Relaxed point defects in Ga2ZnS2Se2 (C2)

Each is one defect in a periodic cell, named by the atoms that it adds and removes. Nearby atoms may have rearranged, and its site needn't be the most stable one. Unless it was free, the lattice is the bulk crystal's, which may come from another functional.

One S vacancy (Ga16S15Se16Zn8, charge +2), relaxed in r2SCAN+rVV10:
55
Lattice="0 -10.7596 0 4.8055 0 -9.6739 11.8872 0 0.0422" pbc="T T T"
Ga 10.807 -7.881 -9.624
Ga 10.793 -2.581 -9.632
Ga 16.161 -0.201 -9.505
S 9.054 -6.572 -9.069
S 14.958 -3.945 -8.963
S 9.039 -1.261 -8.985
S 14.88 -9.306 -8.927
Zn 7.271 -2.695 -8.641
Zn 13.057 -10.729 -8.508
Zn 13.177 -5.339 -8.54
Zn 7.386 -7.647 -8.107
Se 11.12 -9.435 -7.795
Se 5.205 -6.766 -7.842
Se 11.171 -4.106 -7.795
Se 5.298 -1.404 -7.818
Se 7.911 -9.505 -6.675
Se 13.835 -6.813 -6.654
Se 7.871 -4.107 -6.688
Se 13.824 -1.425 -6.652
Ga 5.936 -10.71 -6.022
Ga 11.904 -8.053 -6.014
Ga 5.931 -5.343 -6.04
Ga 11.899 -2.703 -6.021
S 4.164 -9.35 -5.47
S 4.141 -4.006 -5.454
S 10.123 -6.688 -5.418
S 10.127 -1.31 -5.431
Ga 14.284 -10.73 -4.821
Ga 8.367 -8.062 -4.782
Ga 14.264 -5.396 -4.787
Ga 8.356 -2.689 -4.819
S 12.509 -9.381 -4.18
S 6.573 -6.679 -4.237
S 12.506 -4.009 -4.184
S 6.56 -1.314 -4.235
Ga 4.783 -8.019 -3.655
Ga 10.72 -10.737 -3.619
Ga 10.747 -5.396 -3.576
Ga 4.802 -2.715 -3.645
Se 8.777 -9.538 -2.954
Se 2.831 -6.844 -2.979
Se 8.785 -4.157 -2.978
Se 2.841 -1.441 -3.009
Se 5.594 -9.359 -1.857
Se 11.474 -6.802 -1.778
Se 5.526 -4.074 -1.839
Se 11.479 -1.406 -1.826
Zn 4.052 -0.288 -1.314
Zn 3.51 -5.304 -1.174
Zn 9.456 -8.03 -1.111
Zn 9.429 -2.723 -1.091
S 7.713 -6.619 -0.664
S 1.727 -3.94 -0.728
S 7.692 -1.271 -0.652
Ga 11.884 -5.206 0.012

One S vacancy (Ga16S15Se16Zn8, charge -2), loosely relaxed in r2SCAN+rVV10:
55
Lattice="0 -10.7596 0 4.8055 0 -9.6739 11.8872 0 0.0422" pbc="T T T"
Ga 4.84 -10.585 -9.616
Ga 4.819 -5.237 -9.648
Ga 10.751 -2.533 -9.649
S 9.025 -6.629 -9.059
S 14.952 -9.322 -8.976
S 8.993 -1.306 -8.954
S 14.951 -3.983 -8.929
Zn 7.284 -8.056 -8.566
Zn 13.199 -10.737 -8.501
Zn 13.16 -5.389 -8.537
Zn 7.16 -2.631 -8.496
Se 11.198 -9.412 -7.919
Se 5.265 -6.799 -7.83
Se 11.242 -4.022 -7.77
Se 5.286 -1.208 -7.691
Se 8.063 -9.483 -6.705
Se 7.865 -4.168 -6.657
Se 13.807 -6.85 -6.635
Se 13.868 -1.209 -6.487
Ga 11.825 -8.072 -6.039
Ga 5.939 -5.431 -5.983
Ga 11.999 -2.59 -5.991
Ga 5.968 -10.387 -5.834
S 4.18 -3.997 -5.456
S 10.104 -6.627 -5.434
S 10.117 -1.343 -5.38
Ga 8.319 -8.012 -4.85
Ga 2.439 -5.421 -4.804
Ga 8.349 -2.74 -4.803
Ga 2.545 -10.3 -4.663
S 6.388 -6.905 -4.282
S 12.295 -9.316 -4.156
Ga 4.636 -8.841 -4.216
S 12.553 -4.006 -4.198
S 6.619 -1.375 -4.222
Ga 10.626 -10.739 -3.551
Ga 10.784 -5.374 -3.592
Ga 4.791 -2.644 -3.62
Se 3.003 -6.899 -3.096
Se 8.696 -9.468 -2.954
Se 2.836 -1.427 -3.02
Se 8.824 -4.171 -2.939
Se 5.429 -9.521 -1.928
Se 11.484 -6.762 -1.783
Se 5.499 -4.058 -1.821
Se 11.436 -1.356 -1.765
Zn 3.502 -5.4 -1.205
Zn 9.475 -8.035 -1.088
Zn 3.528 -0.044 -1.094
Zn 9.488 -2.675 -1.034
S 1.773 -9.348 -0.677
S 7.692 -6.631 -0.69
S 1.747 -3.962 -0.632
S 7.715 -1.278 -0.614
Ga 5.906 -7.92 -0.15

One S vacancy (Ga16S15Se16Zn8, charge -3, atomic moments summing to 0.7 μB), relaxed in r2SCAN+rVV10:
55
Lattice="0 -10.7596 0 4.8055 0 -9.6739 11.8872 0 0.0422" pbc="T T T"
Ga 4.842 -10.612 -9.646
Ga 4.818 -5.256 -9.63
S 14.946 -9.357 -8.986
S 9.008 -6.64 -9.029
S 9.011 -1.294 -8.986
S 14.943 -4.003 -8.932
Zn 7.282 -8.092 -8.555
Zn 13.158 -5.406 -8.519
Zn 7.165 -2.593 -8.52
Zn 13.197 -0.026 -8.495
Se 11.218 -9.43 -7.875
Se 5.276 -6.804 -7.805
Se 11.197 -4.078 -7.802
Se 5.274 -1.255 -7.764
Se 7.992 -9.494 -6.678
Se 7.875 -4.13 -6.684
Se 13.83 -6.842 -6.602
Se 13.83 -1.339 -6.547
Ga 11.867 -8.101 -5.996
Ga 5.982 -5.414 -5.979
Ga 11.947 -2.637 -6.029
Ga 5.779 -10.362 -5.817
S 4.198 -4.005 -5.451
S 10.143 -6.643 -5.433
S 10.092 -1.359 -5.4
Ga 8.327 -8.002 -4.866
Ga 2.701 -10.325 -4.825
Ga 2.444 -5.392 -4.778
Ga 8.326 -2.736 -4.792
S 12.342 -9.378 -4.169
Ga 4.61 -8.577 -4.176
S 6.555 -6.73 -4.22
S 12.527 -4.006 -4.208
S 6.605 -1.38 -4.225
Ga 10.631 -10.729 -3.591
Ga 10.786 -5.394 -3.582
Ga 4.802 -2.648 -3.608
Se 8.695 -9.467 -2.97
Se 2.923 -6.81 -3.002
Se 2.863 -1.425 -3.042
Se 8.843 -4.168 -2.933
Se 5.432 -9.458 -1.905
Se 11.466 -6.783 -1.765
Se 5.507 -4.074 -1.813
Se 11.429 -1.358 -1.805
Zn 9.458 -8.056 -1.086
Zn 3.498 -5.352 -1.144
Zn 3.549 -0.032 -1.137
Zn 9.502 -2.676 -1.036
S 1.772 -9.356 -0.684
S 7.685 -6.655 -0.657
S 1.722 -3.951 -0.62
S 7.711 -1.291 -0.638
Ga 5.898 -7.943 -0.097
Ga 5.952 -2.548 0.018

One Se vacancy (Ga16S16Se15Zn8, charge +2), relaxed in r2SCAN+rVV10:
55
Lattice="0 -10.7596 0 4.8055 0 -9.6739 11.8872 0 0.0422" pbc="T T T"
Ga 16.665 -10.602 -9.622
Ga 10.745 -2.52 -9.64
S 9.006 -6.671 -8.97
S 8.981 -1.274 -8.975
S 14.966 -9.299 -8.937
S 14.94 -3.951 -8.945
Zn 7.6 -8.4 -8.717
Zn 13.187 -10.717 -8.559
Zn 13.122 -5.358 -8.566
Zn 7.182 -2.606 -8.514
Se 11.193 -9.461 -7.828
Se 11.15 -4.078 -7.815
Se 5.194 -1.389 -7.83
Se 13.906 -6.786 -6.691
Se 13.837 -1.444 -6.664
Se 7.876 -9.542 -6.63
Se 7.885 -4.149 -6.636
Ga 11.97 -8.079 -6.065
Ga 11.9 -2.681 -6.039
Ga 5.919 -0.017 -6.033
S 4.163 -9.382 -5.455
S 10.152 -6.699 -5.5
Ga 6.101 -5.07 -5.448
S 4.16 -3.965 -5.425
S 10.133 -1.287 -5.441
Ga 8.436 -8.091 -4.82
Ga 14.267 -5.399 -4.79
Ga 8.383 -2.634 -4.791
Ga 14.272 -0.002 -4.815
S 12.513 -9.378 -4.208
S 6.562 -6.825 -4.169
S 12.498 -4.013 -4.207
S 6.56 -1.305 -4.203
Ga 10.713 -5.388 -3.681
Ga 10.746 -10.756 -3.59
Ga 4.718 -8.152 -3.571
Ga 4.76 -2.614 -3.543
Se 8.808 -9.513 -2.95
Se 2.821 -6.838 -2.983
Se 8.795 -4.129 -2.976
Se 2.783 -1.439 -2.986
Se 11.443 -6.774 -1.852
Se 5.496 -9.496 -1.788
Se 5.501 -4.067 -1.817
Se 11.434 -1.392 -1.783
Zn 3.561 -5.419 -1.122
Zn 9.42 -2.619 -1.067
Zn 3.496 -0.016 -1.106
Zn 9.448 -8.045 -1.044
S 1.703 -9.336 -0.737
S 7.684 -6.622 -0.696
S 7.662 -1.239 -0.663
S 1.806 -4 -0.598
Ga 11.719 -4.926 -0.423
Ga 5.985 -7.912 0.014

One Se vacancy (Ga16S16Se15Zn8, charge -2), relaxed in r2SCAN+rVV10:
55
Lattice="0 -10.7596 0 4.8055 0 -9.6739 11.8872 0 0.0422" pbc="T T T"
Ga 4.811 -5.234 -9.669
S 8.899 -6.611 -9.367
S 14.948 -9.362 -8.992
S 14.945 -3.996 -8.953
S 9.028 -1.293 -9.017
Zn 7.217 -8.014 -8.655
Zn 13.132 -10.725 -8.569
Zn 7.248 -2.665 -8.566
Zn 13.242 -5.417 -8.295
Se 5.253 -1.406 -7.865
Se 11.209 -9.357 -7.812
Se 5.252 -6.769 -7.846
Se 11.168 -4.118 -7.827
Se 7.89 -9.478 -6.742
Se 7.91 -4.127 -6.68
Se 13.771 -1.466 -6.689
Se 13.904 -6.68 -6.238
Ga 5.939 -10.728 -6.091
Ga 11.999 -8.024 -5.983
Ga 5.991 -5.409 -5.993
Ga 11.836 -2.714 -6.015
S 4.173 -9.45 -5.492
S 10.085 -1.26 -5.46
S 10.153 -6.707 -5.437
S 4.205 -4.104 -5.367
Ga 8.34 -8.047 -4.864
Ga 2.464 -0.054 -4.895
Ga 8.36 -2.68 -4.829
S 6.597 -1.296 -4.264
S 12.563 -9.444 -4.201
S 6.591 -6.758 -4.247
S 12.386 -3.911 -4.183
Ga 2.604 -5.466 -3.99
Ga 4.853 -2.7 -3.68
Ga 10.717 -5.316 -3.631
Ga 10.747 -0.001 -3.602
Ga 4.378 -7.81 -3.509
Se 8.824 -9.482 -2.991
Se 8.731 -4.141 -2.97
Se 2.899 -1.476 -3.014
Se 5.551 -9.432 -1.874
Se 11.507 -6.737 -1.852
Se 5.503 -4.095 -1.859
Se 11.435 -1.406 -1.807
Zn 3.34 -5.299 -1.517
Zn 3.621 -10.719 -1.139
Zn 9.522 -8.025 -1.09
Zn 9.463 -2.717 -1.067
S 1.761 -9.386 -0.725
S 1.69 -3.912 -0.661
S 7.688 -1.306 -0.67
S 7.78 -6.629 -0.51
Ga 5.944 -7.896 -0.077
Ga 11.895 -10.624 0.018
Ga 5.95 -2.587 0.003

One Se vacancy (Ga16S16Se15Zn8, charge -1, atomic moments summing to 0.7 μB), relaxed in r2SCAN+rVV10:
55
Lattice="0 -10.7596 0 4.8055 0 -9.6739 11.8872 0 0.0422" pbc="T T T"
Ga 10.75 -2.589 -9.65
S 8.901 -6.61 -9.297
S 14.936 -9.355 -8.977
S 14.952 -3.982 -8.963
S 9.024 -1.282 -9.013
Zn 13.127 -10.725 -8.563
Zn 7.202 -8.015 -8.627
Zn 7.246 -2.67 -8.598
Zn 13.244 -5.409 -8.346
Se 5.254 -1.401 -7.853
Se 11.175 -9.377 -7.837
Se 5.235 -6.755 -7.849
Se 11.196 -4.11 -7.795
Se 7.887 -9.464 -6.709
Se 7.899 -4.12 -6.694
Se 13.803 -1.449 -6.679
Se 13.892 -6.736 -6.321
Ga 5.952 -10.728 -6.073
Ga 11.953 -8.034 -6.008
Ga 5.96 -5.362 -6.034
Ga 11.914 -2.741 -5.968
S 4.164 -9.401 -5.477
S 10.13 -6.699 -5.424
S 4.16 -4.091 -5.361
S 10.132 -1.298 -5.443
Ga 2.431 -0.024 -4.878
Ga 8.329 -8.047 -4.829
Ga 8.371 -2.684 -4.836
S 6.598 -1.299 -4.255
S 12.532 -9.415 -4.203
S 6.555 -6.707 -4.248
Ga 2.646 -5.597 -4.133
S 12.497 -4 -4.148
Ga 4.839 -2.684 -3.668
Ga 4.519 -7.852 -3.607
Ga 10.747 -5.337 -3.608
Ga 10.738 -0.005 -3.592
Se 8.803 -9.495 -2.976
Se 8.765 -4.138 -2.974
Se 2.893 -1.447 -3.012
Se 5.469 -9.364 -1.903
Se 5.496 -4.097 -1.861
Se 11.511 -6.766 -1.839
Se 11.438 -1.399 -1.796
Zn 3.389 -5.344 -1.456
Zn 3.573 -10.722 -1.118
Zn 9.515 -8.031 -1.082
Zn 9.455 -2.691 -1.067
S 1.744 -9.368 -0.706
S 1.711 -3.936 -0.713
S 7.664 -1.293 -0.665
S 7.768 -6.621 -0.549
Ga 5.944 -7.864 -0.05
Ga 11.881 -10.614 0.032
Ga 11.889 -5.231 0.024

One Zn vacancy (Ga16S16Se16Zn7, charge -1, atomic moments summing to 0.7 μB), relaxed in r2SCAN+rVV10:
55
Lattice="0 -10.7596 0 4.8055 0 -9.6739 11.8872 0 0.0422" pbc="T T T"
Ga 10.711 -7.856 -9.65
Ga 4.842 -5.248 -9.609
S 14.946 -9.361 -8.981
S 8.951 -6.691 -8.979
S 14.955 -3.96 -8.967
S 8.996 -1.268 -8.977
Zn 13.177 -5.349 -8.561
Zn 7.208 -2.656 -8.568
Zn 13.154 -10.72 -8.546
Se 11.172 -9.439 -7.816
Se 5.319 -6.805 -7.839
Se 11.171 -4.093 -7.829
Se 5.236 -1.374 -7.833
Se 7.737 -9.273 -6.828
Se 13.858 -6.808 -6.654
Se 7.877 -4.129 -6.668
Se 13.821 -1.439 -6.648
Ga 6.037 -10.717 -6.085
Ga 11.912 -8.07 -6.023
Ga 5.94 -5.415 -6.05
Ga 11.888 -2.698 -6.027
S 4.186 -9.4 -5.434
S 10.132 -6.705 -5.403
S 4.188 -3.988 -5.441
S 10.113 -1.309 -5.435
Ga 8.318 -8.107 -4.874
Ga 2.427 -5.375 -4.831
Ga 8.342 -2.694 -4.822
Ga 2.419 -0.008 -4.827
S 12.516 -9.4 -4.197
S 6.567 -6.687 -4.184
S 12.508 -4.021 -4.203
S 6.58 -1.307 -4.235
Ga 4.797 -8.076 -3.608
Ga 10.736 -5.4 -3.57
Ga 4.799 -2.668 -3.613
Ga 10.735 -0.007 -3.586
Se 8.8 -9.505 -2.986
Se 2.858 -6.813 -2.981
Se 8.802 -4.122 -2.96
Se 2.866 -1.426 -2.964
Se 5.51 -9.446 -1.8
Se 11.462 -6.767 -1.773
Se 5.504 -4.074 -1.826
Se 11.455 -1.388 -1.795
Zn 9.477 -8.048 -1.067
Zn 9.478 -2.653 -1.061
Zn 3.483 -10.661 -1.034
Zn 3.534 -5.377 -1.027
S 1.75 -9.282 -0.653
S 7.701 -6.648 -0.659
S 1.745 -3.959 -0.674
S 7.682 -1.278 -0.643
Ga 0.071 -10.562 -0.013
Ga 5.922 -2.531 0.011

One Ga vacancy (Ga15S16Se16Zn8, charge -3), relaxed in r2SCAN+rVV10:
55
Lattice="0 -10.7596 0 4.8055 0 -9.6739 11.8872 0 0.0422" pbc="T T T"
Ga 4.807 -10.604 -9.673
Ga 10.752 -7.906 -9.651
Ga 4.812 -5.224 -9.671
S 14.916 -9.379 -8.984
S 8.984 -6.648 -8.994
S 14.949 -3.962 -8.967
S 9.014 -1.283 -8.994
Zn 7.229 -8.078 -8.556
Zn 7.207 -2.635 -8.579
Zn 13.157 -5.345 -8.518
Zn 13.19 -0.107 -8.44
Se 11.209 -9.427 -7.836
Se 5.237 -6.775 -7.836
Se 11.156 -4.094 -7.813
Se 5.254 -1.358 -7.818
Se 7.934 -9.502 -6.656
Se 7.86 -4.12 -6.67
Se 13.786 -6.818 -6.632
Se 13.821 -1.327 -6.507
Ga 11.995 -2.621 -6.101
Ga 5.92 -10.671 -5.996
Ga 5.934 -5.383 -6.02
Ga 11.889 -8.153 -5.925
S 4.219 -9.362 -5.452
S 10.11 -6.668 -5.441
S 4.18 -4.007 -5.42
S 10.123 -1.34 -5.411
Ga 8.358 -8.049 -4.811
Ga 2.41 -5.386 -4.835
Ga 8.352 -2.671 -4.817
S 12.486 -9.38 -4.181
S 6.588 -6.685 -4.203
S 12.511 -4.021 -4.227
S 6.568 -1.353 -4.237
Ga 4.8 -8.145 -3.697
Ga 10.77 -10.668 -3.64
Ga 10.756 -5.382 -3.609
Ga 4.696 -2.618 -3.537
Se 2.878 -1.305 -3.154
Se 8.746 -9.517 -2.969
Se 2.885 -6.827 -2.994
Se 8.82 -4.128 -2.966
Se 5.477 -9.427 -1.791
Se 11.447 -6.77 -1.789
Se 5.527 -4.091 -1.821
Se 11.431 -1.351 -1.815
Zn 3.497 -0.107 -1.203
Zn 9.459 -8.077 -1.077
Zn 3.533 -5.348 -1.114
Zn 9.481 -2.634 -1.061
S 1.77 -9.373 -0.658
S 1.74 -3.956 -0.685
S 7.673 -1.277 -0.657
S 7.705 -6.641 -0.645
Ga 5.946 -2.561 0.019

One Ga vacancy (Ga15S16Se16Zn8, charge -2, atomic moments summing to 0.7 μB), relaxed in r2SCAN+rVV10:
55
Lattice="0 -10.7596 0 4.8055 0 -9.6739 11.8872 0 0.0422" pbc="T T T"
Ga 4.812 -10.601 -9.672
Ga 4.818 -5.227 -9.665
S 8.975 -1.262 -9.064
S 14.935 -9.361 -8.965
S 8.994 -6.646 -8.997
S 14.947 -3.961 -8.959
Zn 7.236 -8.074 -8.567
Zn 7.198 -2.637 -8.583
Zn 13.159 -5.351 -8.522
Zn 13.194 -0.028 -8.38
Se 11.188 -9.428 -7.83
Se 5.239 -6.784 -7.839
Se 11.173 -4.064 -7.807
Se 5.247 -1.352 -7.813
Se 7.932 -9.504 -6.663
Se 7.868 -4.115 -6.682
Se 13.793 -6.819 -6.638
Se 13.848 -1.355 -6.436
Ga 5.924 -10.663 -5.998
Ga 5.948 -5.39 -6.037
Ga 11.948 -2.654 -6.034
Ga 11.878 -8.123 -5.944
S 4.201 -9.398 -5.416
S 10.107 -6.667 -5.428
S 4.182 -4.022 -5.432
S 10.116 -1.336 -5.414
Ga 8.349 -8.051 -4.814
Ga 2.414 -5.405 -4.83
Ga 8.347 -2.686 -4.817
S 12.528 -9.488 -4.306
S 6.588 -6.675 -4.206
S 12.513 -4.037 -4.201
S 6.573 -1.349 -4.232
Ga 4.809 -8.128 -3.703
Ga 10.768 -10.668 -3.634
Ga 10.738 -5.384 -3.591
Ga 4.726 -2.643 -3.577
Se 2.829 -1.378 -3.178
Se 8.762 -9.51 -2.964
Se 2.884 -6.837 -2.987
Se 8.807 -4.122 -2.951
Se 5.493 -9.43 -1.811
Se 11.445 -6.777 -1.788
Se 5.523 -4.067 -1.817
Se 11.437 -1.348 -1.815
Zn 3.489 -0.045 -1.264
Zn 9.453 -8.07 -1.062
Zn 3.533 -5.349 -1.114
Zn 9.491 -2.634 -1.061
S 1.757 -9.356 -0.68
S 1.74 -3.956 -0.69
S 7.695 -6.637 -0.647
S 7.713 -1.258 -0.569
Ga 5.944 -7.912 0.014
Ga 5.941 -2.526 0.021

One interstitial S atom (Ga16S17Se16Zn8, charge -2), loosely relaxed in r2SCAN+rVV10:
57
Lattice="0 -10.7596 0 4.8055 0 -9.6739 11.8872 0 0.0422" pbc="T T T"
Ga 4.854 -10.646 -9.598
S 9.014 -6.678 -9.02
S 15.016 -3.945 -8.972
S 9.047 -1.238 -9.023
S 14.983 -9.354 -8.93
Zn 7.209 -8.037 -8.561
Zn 13.148 -10.697 -8.545
Zn 13.326 -5.408 -8.517
Zn 7.386 -2.757 -8.481
Se 11.12 -9.488 -7.854
Se 11.457 -3.98 -7.914
Se 5.283 -6.69 -7.807
Se 5.343 -1.402 -7.789
Se 8.557 -4.32 -6.944
Se 7.873 -9.505 -6.682
Se 13.743 -6.894 -6.579
Se 13.786 -1.329 -6.629
Ga 6.505 -5.389 -6.239
Ga 11.83 -8.147 -6.035
Ga 11.904 -2.68 -5.971
Ga 5.983 -0.014 -5.896
S 4.172 -9.312 -5.502
S 10.085 -6.777 -5.376
S 3.43 -3.967 -5.369
S 6.09 -3.362 -5.425
S 10.08 -1.348 -5.393
Ga 8.199 -2.758 -4.899
Ga 2.424 -10.682 -4.825
Ga 8.344 -8.167 -4.786
Ga 13.991 -5.489 -4.642
S 6.63 -6.73 -4.275
S 12.465 -9.401 -4.185
S 12.229 -4.058 -4.117
S 6.595 -0.9 -3.941
Ga 4.684 -2.737 -3.751
Ga 4.79 -8.02 -3.671
Ga 10.729 -0.061 -3.574
Ga 10.509 -5.4 -3.528
Se 2.851 -1.328 -2.97
Se 8.866 -9.503 -2.889
Se 2.817 -6.915 -2.898
Se 8.632 -4.12 -2.922
Se 5.532 -9.39 -1.844
Se 11.458 -6.725 -1.778
Se 5.442 -4.024 -1.836
Se 11.462 -1.401 -1.752
Zn 3.548 -10.666 -1.105
Zn 3.538 -5.345 -1.098
Zn 9.47 -2.686 -1.082
Zn 9.536 -8.04 -1.022
S 1.727 -9.325 -0.658
S 1.8 -3.911 -0.678
S 7.737 -1.218 -0.688
S 7.745 -6.653 -0.621
Ga 5.963 -7.9 -0.001
Ga 0.076 -5.17 -0.003
Ga 5.983 -2.483 -0.048

One interstitial S atom (Ga16S17Se16Zn8, charge -1, atomic moments summing to 0.7 μB), relaxed in r2SCAN+rVV10:
57
Lattice="0 -10.7596 0 4.8055 0 -9.6739 11.8872 0 0.0422" pbc="T T T"
Ga 4.831 -10.618 -9.626
S 9.008 -6.66 -9.003
S 15.017 -3.951 -8.951
S 9.057 -1.231 -9.001
S 14.971 -9.332 -8.93
Zn 13.132 -10.666 -8.568
Zn 7.233 -8.071 -8.579
Zn 13.312 -5.404 -8.531
Zn 7.361 -2.72 -8.513
Se 11.411 -4.003 -7.908
Se 11.137 -9.443 -7.829
Se 5.279 -6.761 -7.836
Se 5.315 -1.393 -7.819
Se 8.523 -4.26 -6.892
Se 7.89 -9.545 -6.686
Se 13.806 -6.839 -6.574
Se 13.733 -1.298 -6.64
Ga 6.573 -5.583 -6.269
Ga 11.884 -8.106 -6.015
Ga 11.857 -2.658 -5.987
Ga 5.953 -0.003 -5.964
S 5.99 -3.58 -5.557
S 4.162 -9.335 -5.479
S 10.104 -6.774 -5.374
S 10.034 -1.365 -5.365
S 3.479 -3.742 -5.345
Ga 2.388 -10.69 -4.804
Ga 8.397 -8.214 -4.782
Ga 8.108 -2.763 -4.83
Ga 14.097 -5.413 -4.664
S 6.686 -6.779 -4.259
S 12.46 -9.382 -4.162
S 12.288 -4.034 -4.147
S 6.521 -1.036 -4.009
Ga 4.816 -8.041 -3.661
Ga 4.7 -2.623 -3.654
Ga 10.734 -0.075 -3.57
Ga 10.556 -5.382 -3.542
Se 8.845 -9.552 -2.887
Se 2.862 -6.869 -2.934
Se 8.65 -4.136 -2.906
Se 2.813 -1.3 -2.917
Se 5.534 -9.388 -1.819
Se 11.461 -6.737 -1.796
Se 5.462 -4.022 -1.846
Se 11.466 -1.412 -1.747
Zn 3.548 -10.655 -1.073
Zn 3.544 -5.341 -1.096
Zn 9.474 -2.68 -1.061
Zn 9.523 -8.043 -1.041
S 1.726 -9.317 -0.678
S 1.794 -3.928 -0.667
S 7.73 -1.223 -0.686
S 7.742 -6.642 -0.637
Ga 5.975 -7.877 0.021
Ga 0.062 -5.194 -0.007
Ga 5.982 -2.482 -0.038

One interstitial Se atom (Ga16S16Se17Zn8, charge -2), loosely relaxed in r2SCAN+rVV10:
57
Lattice="0 -10.7596 0 4.8055 0 -9.6739 11.8872 0 0.0422" pbc="T T T"
Ga 10.908 -2.211 -9.525
S 9.002 -6.624 -9.149
S 14.869 -3.943 -9.149
S 15.08 -9.205 -9.023
S 8.994 -1.158 -8.944
Zn 7.309 -2.709 -8.69
Zn 7.245 -8.031 -8.649
Zn 13.129 -5.328 -8.593
Zn 13.313 -10.517 -8.464
Se 5.266 -6.778 -7.956
Se 5.307 -1.365 -8.015
Se 11.207 -9.388 -7.89
Se 11.245 -3.942 -7.817
Se 7.98 -4.17 -6.804
Se 7.93 -9.463 -6.749
Se 13.824 -6.763 -6.696
Se 13.856 -1.345 -6.655
Ga 5.927 -5.283 -6.212
Ga 6.011 -0.031 -6.175
Ga 11.912 -8.027 -6.081
Se 4.179 -3.719 -6.089
Ga 11.981 -2.677 -5.983
S 4.246 -9.43 -5.548
S 10.128 -6.676 -5.495
S 10.124 -1.338 -5.513
Ga 8.338 -2.718 -4.958
Ga 8.297 -8.01 -4.895
Ga 2.472 -10.733 -4.822
Ga 2.573 -5.355 -4.834
S 6.603 -1.332 -4.363
S 12.425 -9.47 -4.329
S 6.502 -6.675 -4.348
S 12.584 -4.006 -4.209
Ga 4.719 -8.079 -3.671
Ga 10.77 -5.319 -3.696
Ga 10.666 -0.021 -3.701
Ga 4.838 -2.797 -3.591
S 4.085 -4.899 -3.258
Se 2.52 -7.431 -3.156
Se 8.78 -9.47 -3.052
Se 8.813 -4.112 -3.079
Se 2.922 -1.409 -2.99
Se 5.578 -9.466 -1.897
Se 11.425 -6.741 -1.892
Se 11.432 -1.356 -1.891
Se 6.009 -3.663 -1.607
Zn 3.232 -5.691 -1.328
Zn 9.391 -2.577 -1.183
Zn 3.599 -10.705 -1.13
Zn 9.465 -8.025 -1.149
S 1.787 -9.351 -0.732
S 7.698 -6.624 -0.729
S 1.721 -4.008 -0.747
S 7.858 -0.982 -0.566
Ga 11.917 -10.571 -0.067
Ga 5.956 -7.892 -0.096
Ga 11.837 -5.211 -0.032

One interstitial Se atom (Ga16S16Se17Zn8, charge -1, atomic moments summing to 0.7 μB), loosely relaxed in r2SCAN+rVV10:
57
Lattice="0 -10.7596 0 4.8055 0 -9.6739 11.8872 0 0.0422" pbc="T T T"
Ga 10.852 -2.29 -9.547
S 9 -6.62 -9.102
S 14.865 -3.939 -9.088
S 15.045 -9.23 -9.041
S 8.971 -1.203 -8.993
Zn 7.256 -2.709 -8.657
Zn 7.239 -8.033 -8.648
Zn 13.126 -5.347 -8.591
Zn 13.279 -10.57 -8.522
Se 5.28 -1.346 -7.995
Se 11.211 -9.399 -7.894
Se 5.249 -6.794 -7.934
Se 11.207 -3.993 -7.842
Se 7.948 -9.46 -6.769
Se 7.973 -4.156 -6.782
Se 13.832 -6.736 -6.675
Se 13.855 -1.37 -6.695
Ga 6.013 -10.735 -6.193
Ga 5.982 -5.352 -6.179
Ga 11.932 -8.029 -6.092
Se 4.195 -3.779 -5.95
Ga 11.968 -2.684 -6.026
S 4.222 -9.401 -5.55
S 10.149 -6.674 -5.499
S 10.145 -1.313 -5.541
Ga 8.364 -2.678 -4.951
Ga 2.45 -10.739 -4.869
Ga 8.333 -8.023 -4.899
Ga 2.578 -5.347 -4.755
S 6.628 -1.262 -4.39
S 12.448 -9.46 -4.321
S 6.534 -6.69 -4.315
S 12.589 -3.985 -4.216
Ga 4.723 -8.072 -3.677
Ga 10.807 -5.339 -3.695
Ga 4.831 -2.69 -3.748
Ga 10.679 -0.019 -3.701
Se 8.779 -9.484 -3.053
Se 2.517 -7.337 -3.143
Se 8.877 -4.096 -3.092
S 4.207 -4.898 -3.029
Se 2.903 -1.421 -3.029
Se 5.556 -9.45 -1.9
Se 11.414 -6.744 -1.864
Se 11.451 -1.361 -1.893
Se 6.077 -3.606 -1.817
Zn 3.584 -10.718 -1.16
Zn 9.441 -8.024 -1.156
Zn 3.15 -5.703 -1.218
Zn 9.443 -2.592 -1.164
S 1.79 -9.337 -0.758
S 7.679 -6.612 -0.74
S 1.679 -3.999 -0.726
S 7.808 -1.068 -0.615
Ga 11.91 -10.561 -0.083
Ga 5.949 -7.888 -0.084
Ga 11.809 -5.216 -0.003
